Relaxed structures: Fm-3m NiO(100) on Immm LiC(112)

4 cells of NiO(100) on 3 of LiC(112), with [011] along [1-10]; the film is strained by +3.2% and −0.8% in the plane and −0.4% along its normal. The learned potential PET-MAD placed the film on the substrate, for up to three pairs of terminations. DFT then relaxed up to 6 Å on each side of the interface, with the rest of the substrate held and the rest of the film rigid, and the same atoms of each slab alone.

The interface (60 C, 60 Li, 72 Ni and 72 O atoms), relaxed in r2SCAN+rVV10:
264
Lattice="1.287 5.8591 0 -12.036 0 0 0 0 50.4" pbc="T T F"
C -8.052 3.183 6.802
C -4.04 3.183 6.802
C -0.028 3.183 6.802
Li -9.943 2.285 6.945
Li -5.931 2.285 6.945
Li -1.919 2.285 6.945
Li -9.331 4.927 7.071
Li -5.319 4.927 7.071
Li -1.307 4.927 7.071
C -7.258 4.074 7.168
C -3.246 4.074 7.168
C 0.766 4.074 7.168
C -10.428 0.654 8.556
C -6.416 0.654 8.556
C -2.404 0.654 8.556
Li -7.069 5.475 8.831
Li -3.057 5.475 8.831
Li 0.955 5.475 8.831
Li -7.799 2.548 8.93
Li -3.787 2.548 8.93
Li 0.225 2.548 8.93
C -9.732 1.489 9.167
C -5.72 1.489 9.167
C -1.708 1.489 9.167
C -7.573 3.975 10.607
C -3.561 3.975 10.607
C 0.451 3.975 10.607
Li -9.488 2.922 10.814
Li -5.476 2.922 10.814
Li -1.464 2.922 10.814
Li -10.195 0.016 10.883
Li -6.183 0.016 10.883
Li -2.171 0.016 10.883
C -10.825 4.838 11.091
C -6.813 4.838 11.091
C -2.801 4.838 11.091
C -9.973 1.436 12.546
C -5.961 1.436 12.546
C -1.949 1.436 12.546
Li -11.887 0.395 12.758
Li -7.875 0.395 12.758
Li -3.863 0.395 12.758
Li -7.309 3.341 12.843
Li -3.297 3.341 12.843
Li 0.715 3.341 12.843
C -9.223 2.299 13.055
C -5.211 2.299 13.055
C -1.199 2.299 13.055
C -7.088 4.754 14.5
C -3.075 4.754 14.5
C 0.936 4.754 14.5
Li -9.002 3.713 14.712
Li -4.99 3.713 14.712
Li -0.978 3.713 14.712
Li -9.722 0.8 14.797
Li -5.71 0.8 14.797
Li -1.698 0.8 14.797
C -10.349 5.618 15.008
C -6.337 5.618 15.008
C -2.325 5.618 15.008
C -9.501 2.213 16.454
C -5.489 2.213 16.454
C -1.477 2.213 16.454
Li -11.415 1.172 16.666
Li -7.403 1.172 16.666
Li -3.391 1.172 16.666
Li -10.848 4.118 16.75
Li -6.836 4.118 16.75
Li -2.824 4.118 16.75
C -8.75 3.077 16.962
C -4.738 3.077 16.962
C -0.726 3.077 16.962
C -10.627 5.532 18.408
C -6.615 5.532 18.408
C -2.603 5.532 18.408
Li -8.529 4.49 18.619
Li -4.517 4.49 18.619
Li -0.505 4.49 18.619
Li -9.249 1.577 18.704
Li -5.237 1.577 18.704
Li -1.225 1.577 18.704
C -11.163 0.536 18.916
C -7.151 0.536 18.916
C -3.139 0.536 18.916
C -4.979 3.004 20.33
C -9.038 3.011 20.411
C -0.974 2.978 20.447
Li -2.873 1.941 20.607
Li -6.919 1.992 20.556
Li -10.956 1.929 20.66
Li -6.348 4.929 20.654
Li -2.29 4.941 20.715
C -4.219 3.894 20.771
Li -10.41 4.918 20.771
C -8.281 3.886 20.888
C -0.27 3.839 21.02
C -7.385 0.551 22.294
Li -4.086 5.349 22.415
C -11.436 0.427 22.537
C -3.368 0.538 22.458
Li -4.703 2.352 22.465
Li -7.974 5.299 22.55
Li -8.716 2.411 22.648
Li -0.086 5.25 22.755
C -6.642 1.39 22.85
Li -0.672 2.37 23.013
C -10.61 1.21 23.06
C -2.687 1.299 23.188
C -4.455 3.814 23.835
Li -6.276 3.013 24.349
C -8.217 3.761 24.32
Li -9.87 5.11 24.629
Li -7.105 0.307 24.738
C 0.405 3.873 24.706
C -0.839 4.055 24.723
Li -9.973 2.34 24.81
Li -2.768 2.979 24.81
C -4.337 4.631 24.762
C -7.64 4.768 24.809
Li -2.371 5.751 24.807
O -6.846 1.055 26.608
O -3.895 0.321 26.732
O -9.716 1.817 26.685
Ni -7.96 2.94 26.726
Ni -4.39 5.021 26.687
Ni -7.342 5.702 26.652
Ni -5.036 2.111 26.843
O -3.227 3.113 26.81
Ni -10.878 3.668 26.791
Ni -1.479 4.278 26.777
Ni -2.154 1.359 26.944
O -6.132 3.86 26.875
O -9.162 4.772 26.905
Ni -11.43 0.726 26.959
O -0.467 2.444 26.999
O 0.184 5.499 26.994
Ni -3.966 0.289 28.846
Ni -6.831 1.032 28.769
Ni -9.657 1.785 28.82
O -7.924 2.848 28.808
Ni -6.171 3.966 28.849
O -4.422 5.077 28.79
O -7.275 5.825 28.778
O -5.072 2.103 28.856
Ni -3.32 3.234 28.858
O -10.753 3.594 28.899
O -1.597 4.346 28.875
Ni -9.025 4.708 28.884
O -11.392 0.689 28.958
O -2.248 1.41 28.951
Ni -0.475 2.515 28.957
Ni 0.171 5.433 28.955
O -3.987 0.311 30.932
O -6.822 1.043 30.897
O -9.651 1.776 30.925
Ni -5.083 2.139 30.92
Ni -7.915 2.87 30.91
O -3.349 3.252 30.931
Ni -10.757 3.603 30.947
O -6.181 3.979 30.916
Ni -1.598 4.347 30.943
O -9.004 4.702 30.941
Ni -4.441 5.079 30.905
Ni -7.273 5.812 30.902
Ni -11.4 0.682 30.965
Ni -2.242 1.416 30.963
O -0.486 2.52 30.975
O 0.164 5.437 30.972
Ni -3.981 0.316 32.995
O -11.423 0.683 32.995
Ni -6.829 1.049 32.995
O -2.235 1.415 32.995
Ni -9.677 1.781 32.995
O -5.083 2.147 32.995
Ni -0.489 2.514 32.995
O -7.931 2.88 32.995
Ni -3.337 3.246 32.995
O -10.779 3.612 32.995
Ni -6.185 3.978 32.995
O -1.591 4.345 32.995
Ni -9.033 4.711 32.995
O -4.439 5.077 32.995
Ni 0.154 5.443 32.995
O -7.287 5.809 32.995
O -3.986 0.318 35.062
Ni -11.428 0.684 35.062
O -6.834 1.05 35.062
Ni -2.24 1.416 35.062
O -9.682 1.782 35.062
Ni -5.088 2.149 35.062
O -0.494 2.515 35.062
Ni -7.936 2.881 35.062
O -3.342 3.247 35.062
Ni -10.784 3.613 35.062
O -6.19 3.98 35.062
Ni -1.596 4.346 35.062
O -9.038 4.712 35.062
Ni -4.444 5.078 35.062
O 0.149 5.444 35.062
Ni -7.293 5.811 35.062
Ni -3.99 0.319 37.129
O -11.433 0.685 37.129
Ni -6.839 1.051 37.129
O -2.245 1.418 37.129
Ni -9.687 1.784 37.129
O -5.093 2.15 37.129
Ni -0.499 2.516 37.129
O -7.941 2.882 37.129
Ni -3.347 3.249 37.129
O -10.789 3.615 37.129
Ni -6.195 3.981 37.129
O -1.601 4.347 37.129
Ni -9.043 4.713 37.129
O -4.449 5.079 37.129
Ni 0.145 5.446 37.129
O -7.298 5.812 37.129
O -3.991 0.319 39.209
Ni -11.433 0.686 39.225
O -6.84 1.052 39.208
Ni -2.246 1.418 39.226
O -9.688 1.784 39.209
Ni -5.093 2.15 39.225
O -0.5 2.516 39.208
Ni -7.942 2.883 39.226
O -3.348 3.249 39.209
Ni -10.79 3.615 39.225
O -6.196 3.981 39.208
Ni -1.602 4.348 39.226
O -9.044 4.713 39.209
Ni -4.45 5.08 39.225
O 0.143 5.446 39.208
Ni -7.298 5.812 39.226
Ni -3.993 0.32 41.318
O -11.435 0.685 41.296
Ni -6.841 1.052 41.317
O -2.248 1.418 41.298
Ni -9.689 1.785 41.318
O -5.096 2.15 41.296
Ni -0.502 2.517 41.317
O -7.944 2.883 41.298
Ni -3.35 3.25 41.318
O -10.792 3.615 41.296
Ni -6.198 3.982 41.317
O -1.604 4.348 41.298
Ni -9.046 4.714 41.318
O -4.452 5.08 41.296
Ni 0.142 5.447 41.317
O -7.301 5.812 41.298
O -3.993 0.32 43.417
Ni -11.435 0.687 43.401
O -6.841 1.053 43.417
Ni -2.247 1.419 43.402
O -9.689 1.785 43.417
Ni -5.095 2.151 43.401
O -0.502 2.517 43.417
Ni -7.943 2.884 43.402
O -3.349 3.25 43.417
Ni -10.791 3.616 43.401
O -6.198 3.982 43.417
Ni -1.604 4.348 43.402
O -9.046 4.714 43.417
Ni -4.452 5.081 43.401
O 0.142 5.447 43.417
Ni -7.3 5.813 43.402

The strained slab of Fm-3m NiO(100) alone (72 Ni and 72 O atoms), relaxed in r2SCAN+rVV10:
144
Lattice="1.287 5.8591 0 -12.036 0 0 0 0 30.24" pbc="T T F"
O -3.937 0.336 6.854
Ni -11.375 0.701 6.87
O -6.785 1.068 6.854
Ni -2.187 1.433 6.87
O -9.633 1.8 6.854
Ni -5.035 2.165 6.87
O -0.446 2.533 6.854
Ni -7.883 2.898 6.87
O -3.294 3.265 6.854
Ni -10.732 3.63 6.87
O -6.142 3.998 6.854
Ni -1.544 4.362 6.87
O -8.99 4.73 6.854
Ni -4.392 5.095 6.87
O 0.198 5.462 6.854
Ni -7.24 5.827 6.87
Ni -3.943 0.336 8.897
O -11.387 0.703 8.912
Ni -6.792 1.068 8.897
O -2.2 1.435 8.912
Ni -9.64 1.801 8.897
O -5.048 2.168 8.912
Ni -0.452 2.533 8.897
O -7.896 2.9 8.912
Ni -3.3 3.265 8.897
O -10.744 3.633 8.912
Ni -6.148 3.998 8.897
O -1.556 4.365 8.912
Ni -8.996 4.73 8.897
O -4.404 5.097 8.912
Ni 0.191 5.463 8.897
O -7.253 5.83 8.912
O -3.944 0.336 10.981
Ni -11.386 0.702 10.978
O -6.792 1.068 10.981
Ni -2.198 1.435 10.978
O -9.64 1.801 10.981
Ni -5.046 2.167 10.978
O -0.452 2.533 10.981
Ni -7.894 2.899 10.978
O -3.3 3.265 10.981
Ni -10.742 3.632 10.978
O -6.148 3.998 10.981
Ni -1.555 4.364 10.978
O -8.996 4.73 10.981
Ni -4.403 5.097 10.978
O 0.191 5.463 10.981
Ni -7.251 5.829 10.978
Ni -3.942 0.336 13.054
O -11.385 0.702 13.054
Ni -6.791 1.068 13.054
O -2.197 1.434 13.054
Ni -9.639 1.8 13.054
O -5.045 2.166 13.054
Ni -0.451 2.533 13.054
O -7.893 2.899 13.054
Ni -3.299 3.265 13.054
O -10.741 3.631 13.054
Ni -6.147 3.997 13.054
O -1.553 4.364 13.054
Ni -8.995 4.73 13.054
O -4.401 5.096 13.054
Ni 0.193 5.462 13.054
O -7.25 5.828 13.054
O -3.948 0.337 15.12
Ni -11.39 0.703 15.12
O -6.796 1.069 15.12
Ni -2.202 1.435 15.12
O -9.644 1.802 15.12
Ni -5.05 2.168 15.12
O -0.456 2.534 15.12
Ni -7.898 2.9 15.12
O -3.304 3.266 15.12
Ni -10.746 3.632 15.12
O -6.152 3.999 15.12
Ni -1.558 4.365 15.12
O -9 4.731 15.12
Ni -4.406 5.097 15.12
O 0.187 5.463 15.12
Ni -7.255 5.83 15.12
Ni -3.953 0.338 17.187
O -11.395 0.704 17.187
Ni -6.801 1.07 17.187
O -2.207 1.437 17.187
Ni -9.649 1.803 17.187
O -5.055 2.169 17.187
Ni -0.461 2.535 17.187
O -7.903 2.901 17.187
Ni -3.309 3.268 17.187
O -10.751 3.634 17.187
Ni -6.157 4 17.187
O -1.563 4.366 17.187
Ni -9.005 4.732 17.187
O -4.411 5.098 17.187
Ni 0.183 5.465 17.187
O -7.26 5.831 17.187
O -3.954 0.338 19.267
Ni -11.395 0.705 19.283
O -6.802 1.071 19.266
Ni -2.208 1.437 19.284
O -9.65 1.803 19.267
Ni -5.056 2.17 19.283
O -0.462 2.535 19.266
Ni -7.904 2.902 19.284
O -3.31 3.268 19.267
Ni -10.752 3.634 19.283
O -6.158 4 19.266
Ni -1.564 4.367 19.284
O -9.006 4.732 19.267
Ni -4.412 5.099 19.283
O 0.181 5.465 19.266
Ni -7.26 5.831 19.284
Ni -3.955 0.339 21.375
O -11.397 0.705 21.355
Ni -6.803 1.071 21.375
O -2.21 1.437 21.356
Ni -9.651 1.804 21.375
O -5.058 2.169 21.355
Ni -0.464 2.536 21.375
O -7.906 2.902 21.356
Ni -3.312 3.269 21.375
O -10.754 3.634 21.355
Ni -6.16 4.001 21.375
O -1.566 4.367 21.356
Ni -9.008 4.733 21.375
O -4.414 5.099 21.355
Ni 0.18 5.466 21.375
O -7.263 5.832 21.356
O -3.955 0.339 23.476
Ni -11.397 0.706 23.459
O -6.803 1.072 23.475
Ni -2.209 1.438 23.46
O -9.651 1.804 23.476
Ni -5.057 2.171 23.459
O -0.464 2.537 23.475
Ni -7.905 2.903 23.46
O -3.311 3.269 23.476
Ni -10.754 3.635 23.459
O -6.16 4.001 23.475
Ni -1.566 4.368 23.46
O -9.008 4.734 23.476
Ni -4.414 5.1 23.459
O 0.18 5.466 23.475
Ni -7.262 5.832 23.46
